Relaxed structures from a DFT study of interstitial H in a stack of amorphous SiO2 between Ru(0001) electrodes with 1.1 more O per nm²

They can include metastable forms and reference structures, such as a clean host or a free molecule. Learned potentials proposed many of the starting structures, and made any amorphous part.

A periodic cell (HO74Ru75Si36), relaxed in r2SCAN:
186
Lattice="9.7515 0 0 0.3751 9.7442 0 0.5397 -0.2174 29.5115" pbc="T T T"
Ru 9.445 0.489 0.04
Ru 7.556 2.501 0.024
Ru 3.082 3.812 0.011
Ru 5.701 4.44 0.028
Ru 1.24 5.746 0.03
Ru 3.777 6.331 0.004
Ru 6.454 6.998 0.04
Ru 9.084 7.685 0.048
Ru 4.58 8.92 0.036
Ru 1.942 8.363 0.076
Ru 7.205 9.602 0.051
Ru 3.811 0.754 2.049
Ru 6.436 1.408 2.042
Ru 1.94 2.706 2.033
Ru 4.563 3.343 2.046
Ru 1.186 0.116 2.087
Ru 9.074 2.045 2.072
Ru 7.19 4.002 2.066
Ru 9.818 4.642 2.071
Ru 2.694 5.294 2.098
Ru 5.321 5.947 2.061
Ru 7.933 6.6 2.071
Ru 0.785 7.224 2.113
Ru 3.458 7.883 2.102
Ru 6.079 8.54 2.09
Ru 8.704 9.192 2.086
Ru 9.446 0.545 4.214
Ru 2.336 1.197 4.208
Ru 4.955 1.835 4.203
Ru 7.574 2.483 4.22
Ru 0.453 3.135 4.223
Ru 3.078 3.779 4.221
Ru 5.698 4.429 4.214
Ru 8.331 5.084 4.213
Ru 1.198 5.722 4.228
Ru 3.836 6.379 4.229
Ru 6.45 7.026 4.231
Ru 9.082 7.68 4.241
Ru 1.949 8.328 4.223
Ru 4.579 8.988 4.22
Ru 7.198 9.637 4.224
Ru 1.201 0.11 6.348
Ru 3.825 0.753 6.36
Ru 6.45 1.405 6.386
Ru 9.084 2.052 6.366
Ru 1.948 2.698 6.364
Ru 4.579 3.349 6.371
Ru 7.198 4.005 6.364
Ru 9.815 4.64 6.364
Ru 2.7 5.299 6.386
Ru 5.326 5.939 6.363
Ru 7.954 6.579 6.355
Ru 0.841 7.25 6.362
Ru 3.45 7.905 6.367
Ru 6.067 8.548 6.36
Ru 8.712 9.207 6.354
Ru 9.469 0.566 8.409
Ru 2.337 1.194 8.423
Ru 4.944 1.85 8.414
Ru 7.57 2.466 8.414
Ru 0.484 3.119 8.42
Ru 3.075 3.773 8.419
Ru 5.673 4.402 8.419
Ru 8.311 5.053 8.445
Ru 1.24 5.722 8.43
Ru 3.826 6.387 8.433
Ru 6.486 7.079 8.418
Ru 9.047 7.72 8.39
Ru 1.968 8.353 8.435
Ru 4.549 8.993 8.419
Ru 7.219 9.651 8.42
H 2.345 6.815 9.53
O 7.791 7.808 10.074
O 8.115 5.179 10.418
Si 8.085 6.605 11.162
O 9.537 6.867 11.87
O 6.857 6.673 12.22
O 5.512 8.93 12.628
O 2.689 0.564 12.868
O 4.294 6.539 12.995
Si 5.697 7.357 13.084
O 1.822 5.635 13.152
Si 0.705 6.834 13.188
O 1.522 8.213 13.392
Si 4.203 0.223 13.455
O 4.954 1.595 13.888
Si 3.298 5.592 13.863
O 4.034 4.145 13.998
Si 2.388 9.365 14.067
O 9.415 6.779 14.431
O 6.179 7.311 14.614
O 0.413 2.734 14.731
O 7.963 4.455 14.75
O 3.901 9.033 14.659
Si 4.375 2.799 14.842
O 1.191 0.369 15.242
O 2.985 2.27 15.441
O 2.975 6.152 15.357
Si 8.687 5.805 15.459
Si 9.036 3.523 15.563
Si 1.458 1.909 15.682
O 5.395 3.024 16.085
O 9.765 4.859 16.236
Si 6.273 7.243 16.208
O 7.716 6.563 16.485
O 8.494 2.532 16.752
Si 3.453 6.541 16.836
O 6.275 8.735 16.807
O 5.08 6.362 16.872
O 1.191 2.315 17.239
O 3.123 8.089 17.202
Si 5.625 2.738 17.673
O 6.3 1.288 17.964
Si 9.539 2.593 18.036
O 2.681 5.686 17.993
Si 6.2 9.519 18.211
O 4.181 2.83 18.401
O 6.579 3.835 18.352
O 4.307 -0.125 18.745
O 9.194 4.023 18.738
Si 3.403 8.658 18.695
O 2.136 9.523 19.122
O 9.58 1.518 19.248
Si 7.718 4.451 19.298
O 7.397 6.031 19.316
O 7.045 8.704 19.312
Si 2.816 5.991 19.603
O 3.703 7.366 19.66
Si 3.638 3.068 19.899
Si 1.192 1.006 19.992
O 2.254 2.239 20.106
Si 7.547 7.416 20.128
O 3.433 4.644 20.214
O 9.114 7.631 20.382
O 1.541 6.337 20.52
O 7.702 3.851 20.807
O 4.799 2.659 20.967
O 0.835 0.382 21.422
Si 10.055 6.83 21.416
O 6.788 7.232 21.554
O 9.369 5.504 22.047
Si 8.483 4.156 22.181
O 3.6 1.031 22.476
Si 4.664 2.251 22.514
O 10.276 7.88 22.631
O 9.403 2.909 22.684
Si 1.283 9.308 22.805
Si 6.7 7.872 23.033
O 7.757 9.132 23.09
O 5.994 1.629 23.18
O 5.225 8.493 23.228
O 7.343 4.354 23.3
O 2.703 8.726 23.294
O 4.15 3.494 23.426
Si 4.05 9.537 23.513
O 0.541 0.701 23.917
Si 6.946 0.642 24.035
Si 9.513 2.113 24.106
O 6.94 6.759 24.19
O 8.064 1.624 24.628
Si 7.06 5.2 24.638
Si 4.199 4.122 24.919
O 3.788 0.521 24.955
O 3.254 5.408 25.085
O 10.11 3.125 25.229
O 6.278 -0.16 25.26
O 5.702 4.596 25.285
O 8.235 4.977 25.716
O 3.627 2.987 25.964
Si 9.634 4.338 26.239
O 0.937 5.576 26.209
Si 3.811 1.43 26.278
O 2.711 7.674 26.306
Si 2.479 6.048 26.365
Si 5.959 -0.195 26.829
O 5.262 1.304 27.077
O 2.719 0.612 27.198
O 5.045 8.564 27.227
Si 3.332 8.664 27.468
O 7.683 9.211 27.576
O 9.475 3.741 27.745
O 3.05 5.464 27.784
Ru 2.81 0.973 29.502
Ru 5.458 1.644 29.482
Ru 0.933 2.941 29.5
Ru 8.866 4.84 29.499

A periodic cell (HO74Ru75Si36), relaxed in r2SCAN:
186
Lattice="9.7515 0 0 0.3751 9.7442 0 0.5397 -0.2174 29.5115" pbc="T T T"
Ru 9.445 0.492 0.04
Ru 7.554 2.502 0.024
Ru 3.079 3.813 0.011
Ru 5.7 4.44 0.028
Ru 1.239 5.748 0.027
Ru 3.774 6.333 -0.001
Ru 6.454 6.999 0.04
Ru 9.083 7.686 0.046
Ru 4.578 8.918 0.033
Ru 1.941 8.364 0.073
Ru 7.204 9.603 0.051
Ru 3.809 0.752 2.05
Ru 6.436 1.409 2.042
Ru 1.938 2.707 2.032
Ru 4.562 3.344 2.047
Ru 1.185 0.115 2.086
Ru 9.072 2.046 2.071
Ru 7.188 4.002 2.064
Ru 9.816 4.643 2.071
Ru 2.696 5.294 2.095
Ru 5.318 5.948 2.061
Ru 7.932 6.6 2.071
Ru 0.783 7.228 2.11
Ru 3.458 7.885 2.102
Ru 6.075 8.542 2.089
Ru 8.703 9.193 2.087
Ru 9.448 0.548 4.218
Ru 2.333 1.199 4.21
Ru 4.952 1.835 4.204
Ru 7.571 2.484 4.22
Ru 0.451 3.137 4.223
Ru 3.075 3.78 4.216
Ru 5.7 4.435 4.22
Ru 8.331 5.082 4.215
Ru 1.197 5.723 4.218
Ru 3.835 6.382 4.229
Ru 6.449 7.026 4.232
Ru 9.079 7.681 4.237
Ru 1.947 8.33 4.222
Ru 4.579 8.991 4.223
Ru 7.195 9.637 4.224
Ru 0.838 7.247 6.349
Ru 1.2 0.105 6.351
Ru 3.826 0.76 6.353
Ru 6.447 1.405 6.387
Ru 9.078 2.054 6.362
Ru 1.949 2.699 6.368
Ru 4.578 3.349 6.372
Ru 7.197 4.003 6.364
Ru 9.823 4.651 6.373
Ru 2.698 5.295 6.371
Ru 5.319 5.941 6.369
Ru 7.956 6.581 6.358
Ru 3.448 7.907 6.365
Ru 6.07 8.552 6.359
Ru 8.708 9.207 6.352
Ru 9.474 0.565 8.404
Ru 2.324 1.212 8.422
Ru 4.945 1.852 8.414
Ru 7.567 2.466 8.413
Ru 0.481 3.124 8.418
Ru 3.071 3.789 8.418
Ru 5.671 4.403 8.418
Ru 8.312 5.053 8.447
Ru 1.238 5.723 8.413
Ru 3.813 6.387 8.44
Ru 6.5 7.073 8.411
Ru 9.061 7.725 8.395
Ru 1.958 8.34 8.44
Ru 4.545 8.983 8.437
Ru 7.216 9.65 8.42
H 3.454 7.911 9.551
O 7.797 7.805 10.072
O 8.107 5.175 10.419
Si 8.089 6.602 11.162
O 9.546 6.857 11.864
O 6.867 6.676 12.224
O 5.517 8.928 12.631
O 2.692 0.56 12.871
O 4.3 6.535 12.995
Si 5.701 7.355 13.086
O 1.828 5.631 13.152
Si 0.71 6.829 13.187
O 1.524 8.209 13.39
Si 4.206 0.218 13.458
O 4.956 1.59 13.89
Si 3.304 5.588 13.863
O 4.04 4.141 13.997
Si 2.39 9.36 14.068
O 9.418 6.774 14.427
O 6.181 7.308 14.617
O 0.412 2.726 14.73
O 7.964 4.452 14.748
O 3.903 9.028 14.661
Si 4.376 2.795 14.843
O 1.193 0.364 15.243
O 2.984 2.269 15.439
O 2.98 6.147 15.357
Si 8.689 5.801 15.457
Si 9.036 3.519 15.561
Si 1.458 1.905 15.681
O 5.395 3.02 16.086
O 9.768 4.854 16.232
Si 6.278 7.24 16.21
O 7.721 6.56 16.484
O 8.494 2.53 16.751
Si 3.457 6.537 16.836
O 6.281 8.732 16.808
O 5.084 6.361 16.875
O 1.191 2.313 17.238
O 3.124 8.085 17.199
Si 5.626 2.736 17.674
O 6.301 1.287 17.967
Si 9.539 2.592 18.035
O 2.683 5.683 17.992
Si 6.201 9.517 18.212
O 4.181 2.829 18.401
O 6.579 3.834 18.351
O 4.307 -0.127 18.742
O 9.194 4.023 18.737
Si 3.402 8.657 18.692
O 2.136 9.525 19.114
O 9.579 1.518 19.249
Si 7.718 4.451 19.297
O 7.397 6.031 19.315
O 7.043 8.704 19.316
Si 2.815 5.989 19.602
O 3.699 7.367 19.66
Si 3.637 3.068 19.899
Si 1.193 1.005 19.989
O 2.253 2.239 20.105
Si 7.546 7.415 20.129
O 3.435 4.643 20.214
O 9.113 7.631 20.383
O 1.539 6.333 20.517
O 7.701 3.852 20.806
O 4.798 2.658 20.966
O 0.839 0.377 21.419
Si 10.055 6.829 21.416
O 6.788 7.229 21.555
O 9.368 5.504 22.047
Si 8.483 4.156 22.181
O 3.601 1.028 22.475
Si 4.664 2.249 22.513
O 10.277 7.879 22.631
O 9.404 2.908 22.682
Si 1.285 9.306 22.804
Si 6.701 7.871 23.034
O 7.757 9.131 23.089
O 5.995 1.629 23.177
O 5.225 8.492 23.23
O 7.343 4.353 23.3
O 2.704 8.724 23.296
O 4.148 3.492 23.425
Si 4.05 9.536 23.513
O 0.543 0.702 23.914
Si 6.947 0.642 24.033
Si 9.514 2.114 24.104
O 6.942 6.759 24.191
O 8.065 1.624 24.626
Si 7.06 5.199 24.638
Si 4.196 4.123 24.917
O 3.787 0.523 24.954
O 3.25 5.408 25.081
O 10.111 3.126 25.227
O 6.277 -0.155 25.259
O 5.699 4.598 25.283
O 8.233 4.974 25.717
O 3.627 2.989 25.964
Si 9.634 4.339 26.238
O 0.933 5.581 26.206
Si 3.809 1.432 26.278
O 2.71 7.678 26.3
Si 2.476 6.051 26.36
Si 5.957 -0.192 26.828
O 5.26 1.305 27.078
O 2.717 0.612 27.197
O 5.043 8.566 27.226
Si 3.33 8.664 27.465
O 7.681 9.216 27.576
O 9.477 3.743 27.744
O 3.047 5.47 27.779
Ru 2.81 0.974 29.502
Ru 5.457 1.646 29.482
Ru 0.932 2.942 29.5
Ru 8.864 4.84 29.498

A periodic cell (HO74Ru75Si36), relaxed in r2SCAN:
186
Lattice="9.7515 0 0 0.3751 9.7442 0 0.5397 -0.2174 29.5115" pbc="T T T"
Ru 9.447 0.488 0.039
Ru 7.554 2.499 0.025
Ru 3.079 3.809 0.01
Ru 5.703 4.438 0.026
Ru 1.24 5.747 0.026
Ru 3.776 6.331 -0.001
Ru 6.455 6.997 0.039
Ru 9.081 7.683 0.046
Ru 4.58 8.916 0.034
Ru 1.942 8.363 0.074
Ru 7.205 9.601 0.05
Ru 3.809 0.752 2.049
Ru 6.435 1.406 2.042
Ru 1.939 2.702 2.033
Ru 4.564 3.343 2.046
Ru 1.186 0.116 2.09
Ru 9.073 2.041 2.074
Ru 7.19 3.999 2.063
Ru 9.818 4.64 2.068
Ru 2.695 5.289 2.092
Ru 5.322 5.946 2.058
Ru 7.934 6.596 2.072
Ru 0.785 7.224 2.109
Ru 3.457 7.882 2.098
Ru 6.08 8.539 2.088
Ru 8.706 9.192 2.085
Ru 9.446 0.545 4.224
Ru 2.337 1.198 4.217
Ru 4.954 1.832 4.203
Ru 7.573 2.481 4.22
Ru 0.453 3.134 4.222
Ru 3.075 3.774 4.215
Ru 5.702 4.431 4.216
Ru 8.332 5.08 4.213
Ru 1.199 5.721 4.22
Ru 3.835 6.381 4.219
Ru 6.451 7.023 4.232
Ru 9.078 7.678 4.233
Ru 1.949 8.327 4.222
Ru 4.579 8.988 4.212
Ru 7.2 9.635 4.223
Ru 8.705 9.2 6.35
Ru 1.204 0.101 6.355
Ru 3.831 0.75 6.355
Ru 6.447 1.402 6.385
Ru 9.075 2.056 6.354
Ru 1.947 2.705 6.36
Ru 4.578 3.345 6.371
Ru 7.199 3.999 6.361
Ru 9.822 4.644 6.371
Ru 2.702 5.299 6.374
Ru 5.316 5.943 6.366
Ru 7.96 6.577 6.358
Ru 0.841 7.243 6.352
Ru 3.453 7.898 6.355
Ru 6.063 8.549 6.365
Ru 9.465 0.565 8.428
Ru 2.335 1.201 8.444
Ru 4.946 1.85 8.413
Ru 7.565 2.46 8.41
Ru 0.478 3.139 8.416
Ru 3.065 3.785 8.413
Ru 5.675 4.4 8.414
Ru 8.31 5.049 8.445
Ru 1.255 5.729 8.417
Ru 3.81 6.394 8.415
Ru 6.483 7.076 8.418
Ru 9.046 7.706 8.385
Ru 1.967 8.334 8.439
Ru 4.551 8.974 8.416
Ru 7.216 9.651 8.421
H 1.189 0.099 9.518
O 7.795 7.804 10.072
O 8.097 5.174 10.416
Si 8.085 6.6 11.161
O 9.543 6.851 11.863
O 6.863 6.677 12.223
O 5.514 8.93 12.63
O 2.69 0.564 12.87
O 4.299 6.537 12.995
Si 5.7 7.358 13.086
O 1.827 5.633 13.153
Si 0.707 6.83 13.185
O 1.521 8.211 13.388
Si 4.203 0.221 13.457
O 4.955 1.592 13.892
Si 3.302 5.591 13.865
O 4.038 4.143 13.999
Si 2.387 9.363 14.066
O 9.415 6.777 14.426
O 6.181 7.312 14.617
O 0.411 2.731 14.731
O 7.962 4.455 14.75
O 3.899 9.029 14.66
Si 4.375 2.797 14.844
O 1.19 0.367 15.242
O 2.984 2.27 15.441
O 2.979 6.15 15.358
Si 8.687 5.804 15.457
Si 9.035 3.522 15.562
Si 1.456 1.907 15.681
O 5.394 3.023 16.087
O 9.767 4.858 16.233
Si 6.277 7.245 16.21
O 7.72 6.565 16.484
O 8.493 2.533 16.752
Si 3.456 6.541 16.837
O 6.279 8.737 16.808
O 5.083 6.365 16.875
O 1.19 2.314 17.238
O 3.124 8.089 17.202
Si 5.625 2.739 17.675
O 6.3 1.29 17.968
Si 9.538 2.594 18.036
O 2.684 5.686 17.994
Si 6.201 9.521 18.213
O 4.18 2.832 18.403
O 6.579 3.837 18.353
O 4.307 -0.124 18.745
O 9.194 4.025 18.738
Si 3.403 8.659 18.695
O 2.136 9.526 19.119
O 9.579 1.52 19.25
Si 7.718 4.453 19.298
O 7.398 6.033 19.316
O 7.046 8.706 19.314
Si 2.816 5.992 19.605
O 3.701 7.369 19.662
Si 3.637 3.07 19.901
Si 1.192 1.007 19.992
O 2.253 2.241 20.107
Si 7.547 7.418 20.129
O 3.433 4.646 20.217
O 9.113 7.633 20.385
O 1.54 6.337 20.52
O 7.702 3.854 20.807
O 4.799 2.661 20.968
O 0.836 0.382 21.421
Si 10.055 6.831 21.418
O 6.787 7.231 21.555
O 9.368 5.506 22.049
Si 8.483 4.158 22.182
O 3.602 1.031 22.476
Si 4.665 2.251 22.514
O 10.276 7.881 22.633
O 9.403 2.91 22.683
Si 1.284 9.308 22.805
Si 6.7 7.872 23.034
O 7.757 9.132 23.089
O 5.996 1.63 23.178
O 5.225 8.493 23.23
O 7.343 4.354 23.301
O 2.704 8.726 23.294
O 4.15 3.494 23.427
Si 4.05 9.537 23.513
O 0.543 0.703 23.917
Si 6.948 0.643 24.034
Si 9.514 2.115 24.105
O 6.941 6.76 24.191
O 8.065 1.625 24.627
Si 7.06 5.201 24.639
Si 4.198 4.123 24.919
O 3.787 0.523 24.955
O 3.252 5.408 25.083
O 10.111 3.127 25.228
O 6.278 -0.157 25.259
O 5.7 4.598 25.285
O 8.234 4.976 25.717
O 3.628 2.988 25.966
Si 9.635 4.34 26.238
O 0.934 5.581 26.205
Si 3.811 1.431 26.279
O 2.711 7.676 26.302
Si 2.477 6.05 26.362
Si 5.96 -0.194 26.828
O 5.262 1.304 27.078
O 2.719 0.612 27.199
O 5.046 8.564 27.225
Si 3.334 8.662 27.466
O 7.684 9.213 27.575
O 9.479 3.743 27.744
O 3.047 5.466 27.781
Ru 2.812 0.972 29.5
Ru 5.46 1.642 29.482
Ru 0.934 2.94 29.5
Ru 8.867 4.837 29.497

A periodic cell (HO74Ru75Si36), relaxed in r2SCAN:
186
Lattice="9.7515 0 0 0.3751 9.7442 0 0.5397 -0.2174 29.5115" pbc="T T T"
Ru 9.444 0.497 0.04
Ru 7.556 2.507 0.024
Ru 3.079 3.818 0.011
Ru 5.701 4.445 0.029
Ru 1.24 5.753 0.03
Ru 3.775 6.337 0.004
Ru 6.455 7.005 0.04
Ru 9.081 7.69 0.048
Ru 4.578 8.924 0.035
Ru 1.94 8.368 0.076
Ru 7.204 9.608 0.05
Ru 3.809 0.759 2.049
Ru 6.435 1.414 2.042
Ru 1.937 2.712 2.037
Ru 4.562 3.35 2.048
Ru 1.185 0.123 2.087
Ru 9.073 2.051 2.074
Ru 7.188 4.008 2.066
Ru 9.817 4.648 2.074
Ru 2.692 5.295 2.098
Ru 5.32 5.954 2.061
Ru 7.932 6.604 2.073
Ru 0.781 7.23 2.112
Ru 3.459 7.891 2.1
Ru 6.078 8.547 2.091
Ru 8.704 9.199 2.087
Ru 9.447 0.554 4.217
Ru 2.336 1.205 4.218
Ru 4.951 1.838 4.199
Ru 7.571 2.489 4.218
Ru 0.449 3.142 4.231
Ru 3.078 3.783 4.225
Ru 5.698 4.44 4.216
Ru 8.333 5.089 4.22
Ru 1.199 5.729 4.224
Ru 3.835 6.385 4.225
Ru 6.449 7.03 4.234
Ru 9.076 7.684 4.234
Ru 1.947 8.333 4.215
Ru 4.578 8.997 4.216
Ru 7.198 9.645 4.225
Ru 1.2 0.105 6.357
Ru 3.826 0.76 6.361
Ru 6.443 1.412 6.392
Ru 9.07 2.051 6.359
Ru 1.943 2.706 6.371
Ru 4.587 3.349 6.367
Ru 7.194 4.006 6.362
Ru 9.818 4.656 6.374
Ru 2.697 5.31 6.385
Ru 5.316 5.948 6.365
Ru 7.957 6.586 6.354
Ru 0.839 7.261 6.35
Ru 3.447 7.909 6.362
Ru 6.066 8.555 6.361
Ru 8.714 9.21 6.359
Ru 9.472 0.569 8.41
Ru 2.334 1.189 8.422
Ru 4.942 1.856 8.42
Ru 7.562 2.472 8.416
Ru 0.47 3.12 8.431
Ru 3.074 3.789 8.434
Ru 5.676 4.415 8.418
Ru 8.3 5.062 8.44
Ru 1.249 5.752 8.434
Ru 3.824 6.406 8.418
Ru 6.484 7.082 8.416
Ru 9.054 7.723 8.398
Ru 1.968 8.348 8.419
Ru 4.536 8.987 8.417
Ru 7.217 9.657 8.422
H 1.6 4.23 9.525
O 7.792 7.804 10.074
O 8.094 5.172 10.413
Si 8.083 6.597 11.159
O 9.54 6.849 11.862
O 6.86 6.67 12.221
O 5.513 8.924 12.626
O 2.69 0.558 12.864
O 4.297 6.531 12.992
Si 5.698 7.352 13.084
O 1.826 5.628 13.151
Si 0.706 6.825 13.183
O 1.52 8.207 13.382
Si 4.203 0.216 13.453
O 4.955 1.587 13.887
Si 3.301 5.585 13.863
O 4.037 4.138 13.998
Si 2.386 9.358 14.06
O 9.416 6.773 14.425
O 6.178 7.305 14.615
O 0.413 2.727 14.728
O 7.964 4.45 14.747
O 3.898 9.025 14.655
Si 4.376 2.792 14.841
O 1.189 0.362 15.235
O 2.985 2.262 15.438
O 2.979 6.146 15.356
Si 8.688 5.8 15.455
Si 9.036 3.518 15.56
Si 1.457 1.901 15.677
O 5.395 3.017 16.085
O 9.767 4.854 16.232
Si 6.275 7.238 16.208
O 7.719 6.558 16.482
O 8.494 2.527 16.748
Si 3.456 6.535 16.835
O 6.276 8.73 16.806
O 5.082 6.357 16.873
O 1.191 2.306 17.235
O 3.125 8.084 17.201
Si 5.626 2.732 17.673
O 6.301 1.283 17.965
Si 9.539 2.586 18.033
O 2.682 5.681 17.992
Si 6.202 9.513 18.211
O 4.182 2.825 18.402
O 6.581 3.829 18.352
O 4.309 -0.131 18.745
O 9.195 4.017 18.736
Si 3.405 8.653 18.695
O 2.138 9.517 19.121
O 9.581 1.512 19.246
Si 7.721 4.445 19.298
O 7.4 6.025 19.317
O 7.048 8.698 19.31
Si 2.816 5.986 19.603
O 3.704 7.361 19.659
Si 3.638 3.064 19.899
Si 1.193 1 19.991
O 2.254 2.234 20.105
Si 7.548 7.411 20.128
O 3.433 4.639 20.214
O 9.115 7.627 20.384
O 1.542 6.333 20.52
O 7.706 3.846 20.807
O 4.799 2.656 20.967
O 0.835 0.378 21.421
Si 10.057 6.827 21.418
O 6.788 7.229 21.554
O 9.371 5.501 22.048
Si 8.485 4.153 22.183
O 3.601 1.029 22.478
Si 4.664 2.249 22.515
O 10.277 7.877 22.633
O 9.406 2.906 22.686
Si 1.284 9.305 22.805
Si 6.701 7.869 23.033
O 7.757 9.13 23.089
O 5.995 1.628 23.18
O 5.226 8.491 23.229
O 7.344 4.351 23.3
O 2.704 8.723 23.294
O 4.15 3.494 23.426
Si 4.05 9.535 23.514
O 0.543 0.698 23.918
Si 6.947 0.64 24.034
Si 9.515 2.11 24.108
O 6.942 6.757 24.189
O 8.065 1.621 24.628
Si 7.062 5.198 24.638
Si 4.199 4.123 24.919
O 3.786 0.519 24.956
O 3.255 5.409 25.085
O 10.111 3.121 25.233
O 6.277 -0.16 25.259
O 5.702 4.595 25.285
O 8.236 4.975 25.716
O 3.626 2.988 25.964
Si 9.634 4.335 26.242
O 0.938 5.573 26.213
Si 3.81 1.431 26.278
O 2.71 7.674 26.309
Si 2.48 6.047 26.367
Si 5.959 -0.192 26.828
O 5.262 1.306 27.075
O 2.718 0.614 27.2
O 5.045 8.567 27.227
Si 3.333 8.665 27.469
O 7.683 9.216 27.576
O 9.47 3.738 27.748
O 3.054 5.464 27.785
Ru 2.813 0.976 29.504
Ru 5.457 1.651 29.482
Ru 0.932 2.949 29.505
Ru 8.867 4.845 29.502

A periodic cell (HO74Ru75Si36), relaxed in r2SCAN:
186
Lattice="9.7515 0 0 0.3751 9.7442 0 0.5397 -0.2174 29.5115" pbc="T T T"
Ru 9.446 0.488 0.043
Ru 7.555 2.499 0.03
Ru 3.08 3.81 0.015
Ru 5.703 4.438 0.033
Ru 1.243 5.744 0.031
Ru 3.778 6.33 0.005
Ru 6.455 6.996 0.044
Ru 4.58 8.917 0.04
Ru 9.084 7.684 0.051
Ru 1.942 8.361 0.078
Ru 7.205 9.601 0.054
Ru 6.437 1.405 2.047
Ru 1.941 2.704 2.039
Ru 1.187 0.114 2.089
Ru 3.811 0.751 2.054
Ru 9.075 2.043 2.077
Ru 4.563 3.341 2.053
Ru 7.19 4 2.069
Ru 9.819 4.641 2.076
Ru 2.696 5.291 2.103
Ru 5.32 5.946 2.066
Ru 7.934 6.597 2.076
Ru 0.783 7.222 2.115
Ru 3.46 7.881 2.104
Ru 6.08 8.539 2.094
Ru 8.705 9.191 2.09
Ru 9.448 0.546 4.221
Ru 2.335 1.198 4.215
Ru 4.956 1.833 4.209
Ru 7.573 2.48 4.225
Ru 0.453 3.134 4.228
Ru 3.078 3.775 4.229
Ru 5.702 4.429 4.221
Ru 8.333 5.079 4.219
Ru 1.199 5.722 4.229
Ru 3.838 6.378 4.234
Ru 6.45 7.022 4.238
Ru 9.082 7.679 4.241
Ru 1.949 8.326 4.219
Ru 4.578 8.986 4.221
Ru 7.199 9.637 4.23
Ru 1.206 0.097 6.365
Ru 3.827 0.751 6.364
Ru 6.448 1.402 6.395
Ru 9.081 2.053 6.374
Ru 1.945 2.693 6.364
Ru 4.582 3.342 6.376
Ru 7.199 4 6.37
Ru 9.819 4.645 6.366
Ru 2.698 5.302 6.384
Ru 5.323 5.941 6.367
Ru 7.957 6.578 6.356
Ru 0.842 7.25 6.352
Ru 3.45 7.906 6.361
Ru 6.067 8.547 6.366
Ru 8.712 9.203 6.359
Ru 9.472 0.561 8.414
Ru 2.335 1.195 8.427
Ru 4.941 1.849 8.421
Ru 7.567 2.462 8.423
Ru 0.467 3.111 8.419
Ru 3.074 3.78 8.446
Ru 5.688 4.396 8.419
Ru 8.318 5.053 8.447
Ru 1.239 5.732 8.439
Ru 3.826 6.389 8.447
Ru 6.483 7.077 8.418
Ru 9.061 7.713 8.397
Ru 1.961 8.358 8.42
Ru 4.537 8.978 8.423
Ru 7.219 9.646 8.426
H 2.709 5.321 9.551
O 7.79 7.811 10.071
O 8.106 5.18 10.417
Si 8.084 6.607 11.159
O 9.54 6.867 11.861
O 6.86 6.675 12.219
O 5.513 8.931 12.624
O 2.688 0.564 12.866
O 4.294 6.539 12.99
O 1.822 5.634 13.148
Si 5.697 7.358 13.082
Si 0.705 6.833 13.183
O 1.521 8.212 13.388
Si 4.203 0.223 13.453
O 4.954 1.595 13.886
Si 3.298 5.592 13.859
O 4.036 4.144 13.994
Si 2.387 9.364 14.065
O 9.411 6.776 14.422
O 6.178 7.311 14.612
O 0.409 2.73 14.727
O 7.96 4.452 14.747
O 3.901 9.032 14.657
Si 4.374 2.799 14.84
O 1.19 0.367 15.241
O 2.983 2.271 15.436
O 2.975 6.15 15.354
Si 8.685 5.803 15.453
Si 9.033 3.521 15.56
Si 1.456 1.908 15.678
O 5.392 3.024 16.085
O 9.764 4.857 16.23
Si 6.273 7.243 16.205
O 7.716 6.561 16.48
O 8.492 2.531 16.75
Si 3.452 6.54 16.833
O 6.277 8.734 16.805
O 5.079 6.363 16.87
O 1.189 2.315 17.236
O 3.12 8.088 17.199
Si 5.624 2.738 17.672
O 6.299 1.288 17.963
Si 9.538 2.593 18.034
O 2.681 5.685 17.991
Si 6.199 9.519 18.209
O 4.18 2.83 18.402
O 6.579 3.835 18.352
O 4.305 -0.125 18.741
O 9.193 4.024 18.736
Si 3.401 8.658 18.692
O 2.135 9.524 19.119
O 9.579 1.519 19.248
Si 7.717 4.452 19.298
O 7.396 6.031 19.317
O 7.043 8.705 19.312
Si 2.814 5.991 19.601
O 3.7 7.367 19.658
Si 3.637 3.07 19.9
Si 1.192 1.007 19.991
O 2.253 2.24 20.106
Si 7.545 7.417 20.129
O 3.432 4.645 20.214
O 9.111 7.633 20.383
O 1.539 6.338 20.517
O 7.703 3.852 20.807
O 4.797 2.661 20.969
O 0.836 0.382 21.421
Si 10.054 6.832 21.416
O 6.786 7.234 21.555
O 9.369 5.506 22.048
Si 8.484 4.158 22.183
O 3.6 1.032 22.479
Si 4.664 2.252 22.516
O 10.276 7.881 22.631
O 9.404 2.911 22.685
Si 1.283 9.309 22.805
Si 6.699 7.873 23.035
O 7.756 9.133 23.092
O 5.995 1.631 23.181
O 5.224 8.494 23.232
O 7.344 4.355 23.302
O 2.703 8.727 23.297
O 4.15 3.496 23.428
Si 4.049 9.538 23.516
O 0.541 0.703 23.918
Si 6.947 0.644 24.036
Si 9.514 2.115 24.108
O 6.941 6.76 24.192
O 8.064 1.626 24.629
Si 7.061 5.201 24.64
Si 4.199 4.125 24.921
O 3.787 0.523 24.958
O 3.255 5.412 25.085
O 10.111 3.126 25.231
O 6.278 -0.156 25.262
O 5.702 4.597 25.288
O 8.235 4.978 25.718
O 3.626 2.99 25.967
Si 9.635 4.341 26.241
O 0.937 5.58 26.209
Si 3.81 1.433 26.281
O 2.711 7.678 26.308
Si 2.479 6.052 26.364
Si 5.959 -0.19 26.832
O 5.261 1.307 27.08
O 2.719 0.614 27.201
O 5.046 8.567 27.229
Si 3.333 8.666 27.471
O 7.683 9.217 27.579
O 9.479 3.746 27.747
O 3.049 5.469 27.783
Ru 2.811 0.971 29.508
Ru 5.461 1.643 29.488
Ru 0.935 2.94 29.505
Ru 8.867 4.838 29.504
